Relaxed surfaces of CsNi4As2 (Cmmm)

Miller indices refer to the conventional cell with roughly a = 3.8 Å, b = 18.3 Å, c = 3.7 Å. A slab's termination, or an adsorbate's site, needn't be the most stable one. Unless it was free, the lattice is the bulk crystal's, which may come from another functional.

A (010) slab (4 As, 2 Cs and 8 Ni atoms), relaxed in r2SCAN:
14
Lattice="5.2738 0 0 0.1176 5.2725 0 0 0 25.7045" pbc="T T F"
Cs 0 0 8.445
As 2.637 0 10.688
As 0.059 2.637 10.688
Ni 3.982 1.321 12.016
Ni 1.41 3.951 12.016
Ni 1.345 1.315 12.057
Ni 4.047 3.957 12.057
Ni 2.699 2.639 13.647
Ni 5.388 5.269 13.647
Ni 2.634 0.003 13.688
Ni 0.062 2.633 13.688
As 3.985 1.318 15.017
As 1.406 3.955 15.017
Cs 4.043 3.954 17.26

A (010) slab with H added as an adsorbate (8 As, 4 Cs, 1 H and 16 Ni atoms, net moment 0.6 μB), relaxed in r2SCAN with the first 14 atoms held:
29
Lattice="-5.1562 5.2725 0 -5.3914 -5.2725 0 0 0 25.7045" pbc="T T F"
Cs -5.273 0 7.195
Cs 0 0 7.195
As -5.333 -2.636 9.438
As -7.91 0 9.438
As -2.637 0 9.438
As -5.215 2.637 9.438
Ni -4.047 -3.957 10.807
Ni -6.618 -1.315 10.807
Ni -3.982 -1.321 10.766
Ni -1.345 -1.315 10.807
Ni -6.566 1.321 10.766
Ni -3.929 1.315 10.807
Ni -1.292 1.321 10.766
Ni -3.864 3.951 10.766
Ni -7.966 -2.637 12.406
Ni -5.333 -2.64 12.449
Ni -2.7 -2.63 12.397
Ni -7.918 -0.004 12.442
Ni -5.269 -0.007 12.396
Ni -2.636 0.004 12.449
Ni -0.003 0.001 12.405
Ni -5.207 2.64 12.442
As -6.562 1.318 13.745
As -3.985 -1.317 13.777
As -1.289 1.318 13.787
As -3.868 3.955 13.778
Cs -6.618 -1.175 16.379
Cs -6.507 3.81 16.379
H -6.567 1.318 17.621

A (010) slab with H added as an adsorbate (8 As, 4 Cs, 1 H and 16 Ni atoms, net moment 0.6 μB), relaxed in r2SCAN with the first 14 atoms held:
29
Lattice="-5.1562 5.2725 0 -5.3914 -5.2725 0 0 0 25.7045" pbc="T T F"
Cs -5.273 0 7.195
Cs 0 0 7.195
As -5.333 -2.636 9.438
As -7.91 0 9.438
As -2.637 0 9.438
As -5.215 2.637 9.438
Ni -4.047 -3.957 10.807
Ni -6.618 -1.315 10.807
Ni -3.982 -1.321 10.766
Ni -1.345 -1.315 10.807
Ni -6.566 1.321 10.766
Ni -3.929 1.315 10.807
Ni -1.292 1.321 10.766
Ni -3.864 3.951 10.766
Ni -7.968 -2.634 12.392
Ni -5.326 -2.633 12.443
Ni -2.692 -2.633 12.407
Ni -7.907 0.007 12.443
Ni -5.275 -0.001 12.404
Ni -2.645 -0.001 12.442
Ni -0.003 -0.003 12.394
Ni -5.216 2.629 12.442
As -3.984 -1.316 13.784
As -6.561 1.319 13.784
As -1.289 1.318 13.758
As -3.867 3.954 13.758
Cs -6.716 -1.411 16.349
Cs -1.266 -1.238 16.327
H -4.664 -4.561 17.233

A (010) slab with H added as an adsorbate (8 As, 4 Cs, 1 H and 16 Ni atoms, net moment 0.1 μB), relaxed in r2SCAN with the first 14 atoms held:
29
Lattice="-5.1562 5.2725 0 -5.3914 -5.2725 0 0 0 25.7045" pbc="T T F"
Cs -5.273 0 7.195
Cs 0 0 7.195
As -5.333 -2.636 9.438
As -7.91 0 9.438
As -2.637 0 9.438
As -5.215 2.637 9.438
Ni -4.047 -3.957 10.807
Ni -6.618 -1.315 10.807
Ni -3.982 -1.321 10.766
Ni -1.345 -1.315 10.807
Ni -6.566 1.321 10.766
Ni -3.929 1.315 10.807
Ni -1.292 1.321 10.766
Ni -3.864 3.951 10.766
Ni -7.959 -2.627 12.396
Ni -2.7 -2.641 12.442
Ni -10.544 0.002 12.44
Ni -5.283 -0.009 12.395
Ni -2.632 -0.004 12.436
Ni -5.219 2.64 12.434
Ni -5.321 -2.646 12.476
Ni -7.919 0.01 12.478
H -9.179 1.318 12.528
As -3.986 -1.269 13.795
As -6.512 1.317 13.796
As -1.334 1.32 13.794
As -3.868 3.906 13.794
Cs -6.625 -1.318 16.034
Cs -1.348 -1.316 16.03

A (010) slab (8 As, 4 Cs and 16 Ni atoms), relaxed in r2SCAN with the first 14 atoms held:
28
Lattice="-5.1562 5.2725 0 -5.3914 -5.2725 0 0 0 25.7045" pbc="T T F"
Cs -5.273 0 7.195
Cs 0 0 7.195
As -5.333 -2.636 9.438
As -7.91 0 9.438
As -2.637 0 9.438
As -5.215 2.637 9.438
Ni -4.047 -3.957 10.807
Ni -6.618 -1.315 10.807
Ni -3.982 -1.321 10.766
Ni -1.345 -1.315 10.807
Ni -6.566 1.321 10.766
Ni -3.929 1.315 10.807
Ni -1.292 1.321 10.766
Ni -3.864 3.951 10.766
Ni -7.967 -2.634 12.395
Ni -5.33 -2.639 12.435
Ni -2.693 -2.634 12.395
Ni -7.913 0.003 12.435
Ni -5.276 -0.003 12.395
Ni -2.639 0.003 12.435
Ni -0.003 -0.003 12.395
Ni -5.212 2.634 12.435
As -3.985 -1.318 13.763
As -6.563 1.318 13.763
As -1.289 1.318 13.764
As -3.867 3.954 13.763
Cs -6.622 -1.318 16.003
Cs -1.348 -1.319 16.003

A (010) slab with CO added as an adsorbate (8 As, 1 C, 4 Cs, 16 Ni and 1 O atoms), relaxed in r2SCAN with the first 14 atoms held:
30
Lattice="-5.1562 5.2725 0 -5.3914 -5.2725 0 0 0 25.7045" pbc="T T F"
Cs -5.273 0 7.195
Cs 0 0 7.195
As -5.333 -2.636 9.438
As -7.91 0 9.438
As -2.637 0 9.438
As -5.215 2.637 9.438
Ni -4.047 -3.957 10.807
Ni -6.618 -1.315 10.807
Ni -3.982 -1.321 10.766
Ni -1.345 -1.315 10.807
Ni -6.566 1.321 10.766
Ni -3.929 1.315 10.807
Ni -1.292 1.321 10.766
Ni -3.864 3.951 10.766
Ni -7.966 -2.633 12.415
Ni -5.334 -2.643 12.437
Ni -2.696 -2.636 12.396
Ni -7.917 -0.001 12.438
Ni -5.277 -0.004 12.375
Ni -2.635 0.005 12.439
Ni -0.001 -0.001 12.395
Ni -5.21 2.638 12.439
As -3.997 -1.307 13.746
As -6.55 1.306 13.746
As -1.276 1.304 13.774
As -3.881 3.968 13.774
Cs -1.456 -1.423 16.025
Cs -6.633 -1.328 16
C -9.743 0.779 16.429
O -8.923 1.577 16.521

A (010) slab with CO added as an adsorbate (8 As, 1 C, 4 Cs, 16 Ni and 1 O atoms, net moment 0.1 μB), relaxed in r2SCAN with the first 14 atoms held:
30
Lattice="-5.1562 5.2725 0 -5.3914 -5.2725 0 0 0 25.7045" pbc="T T F"
Cs -5.273 0 7.195
Cs 0 0 7.195
As -5.333 -2.636 9.438
As -7.91 0 9.438
As -2.637 0 9.438
As -5.215 2.637 9.438
Ni -4.047 -3.957 10.807
Ni -6.618 -1.315 10.807
Ni -3.982 -1.321 10.766
Ni -1.345 -1.315 10.807
Ni -6.566 1.321 10.766
Ni -3.929 1.315 10.807
Ni -1.292 1.321 10.766
Ni -3.864 3.951 10.766
Ni -7.943 -2.611 12.337
Ni -5.299 -0.024 12.335
Ni -2.629 -0.009 12.364
Ni -5.224 2.644 12.364
Ni -5.326 -5.209 12.549
Ni -2.763 -2.702 12.548
Ni -5.259 -2.714 12.58
Ni -7.987 0.075 12.581
C -4.044 -3.955 13.598
As -3.98 -1.094 13.799
As -6.339 1.318 13.799
As -1.515 1.315 13.801
As -3.875 3.729 13.801
O -4.045 -3.956 14.836
Cs -6.623 -1.319 16.017
Cs -1.351 -1.321 16.013
